Relaxed structures from a DFT study of the Al vacancy on Al/Zr-terminated L12 Al3Zr(111)

They can include metastable forms and reference structures, such as a clean host or a free molecule. Learned potentials proposed many of the starting structures, and made any amorphous part.

A slab (Al44Zr15), relaxed in r2SCAN with the first 24 atoms held:
59
Lattice="0 10.0094 0 -8.6684 5.0047 0 0 0 24" pbc="T T F"
Zr -2.889 1.668 6.5
Al 0 1.668 6.5
Al -7.224 4.171 6.5
Al -4.334 4.171 6.5
Al -1.445 4.171 6.5
Zr -5.779 6.673 6.5
Al -2.889 6.673 6.5
Zr 0 6.673 6.5
Al -7.224 9.175 6.5
Al -4.334 9.175 6.5
Al -1.445 9.175 6.5
Al -5.779 11.678 6.5
Zr 0 0 8.859
Al -4.334 2.502 8.859
Al -1.445 2.502 8.859
Al -5.779 5.005 8.859
Zr -2.889 5.005 8.859
Al 0 5.005 8.859
Al -7.224 7.507 8.859
Al -4.334 7.507 8.859
Al -1.445 7.507 8.859
Zr -5.779 10.009 8.859
Al -2.889 10.009 8.859
Al -7.224 12.512 8.859
Al -1.44 0.832 11.22
Zr -5.779 3.337 11.244
Al -2.889 3.335 11.228
Al -7.227 5.84 11.211
Al -4.328 5.831 11.222
Al -1.452 5.835 11.217
Zr -8.667 8.347 11.244
Al -5.779 8.349 11.216
Zr -2.894 8.337 11.244
Al -0.003 8.343 11.211
Al -7.214 10.842 11.222
Al -4.332 10.844 11.229
Zr -5.776 6.69 13.535
Zr -0.013 6.662 13.535
Zr -2.887 1.667 13.567
Al -7.211 4.163 13.602
Al -1.436 4.151 13.624
Al -8.665 6.692 13.608
Al -2.894 6.702 13.641
Al -7.251 9.165 13.641
Al -4.313 9.177 13.624
Al -1.459 9.163 13.608
Al -4.36 4.155 13.651
Al -5.778 11.708 13.652
Zr -8.643 4.99 15.818
Zr -2.875 4.992 15.853
Zr -5.761 10.003 15.853
Al -1.338 2.505 16.046
Al -2.838 9.915 16.046
Al -5.79 5.045 16.071
Al -7.207 7.507 16.115
Al -4.313 7.496 16.138
Al -1.436 7.492 16.115
Al -8.649 9.997 16.138
Al -7.264 12.501 16.072
